Relaxed crystal structures

BaDyFe4O7 (P1), relaxed in r2SCAN+U:
{"group": "P1", "cell": {"a": 6.165, "b": 6.319, "c": 6.326, "alpha": 118.41, "beta": 118.26, "gamma": 91.64}, "sites": [["Ba", "1a", 0, 0, 0], ["Dy", "1a", 0.2619, 0.7591, 0.4994], ["Fe", "1a", 0.1279, 0.3604, 0.747], ["Fe", "1a", 0.6144, 0.8694, 0.2493], ["Fe", "1a", 0.6202, 0.3909, 0.6999], ["Fe", "1a", 0.6505, 0.3621, 0.2402], ["O", "1a", 0.0021, 0.0028, 0.5672], ["O", "1a", 0.0174, 0.5273, 0.0004], ["O", "1a", 0.0406, 0.4387, 0.4699], ["O", "1a", 0.4432, 0.0304, 0.4478], ["O", "1a", 0.5021, 0.4905, 0.981], ["O", "1a", 0.5356, 0.9899, 0.9816], ["O", "1a", 0.5822, 0.5855, 0.53]]}
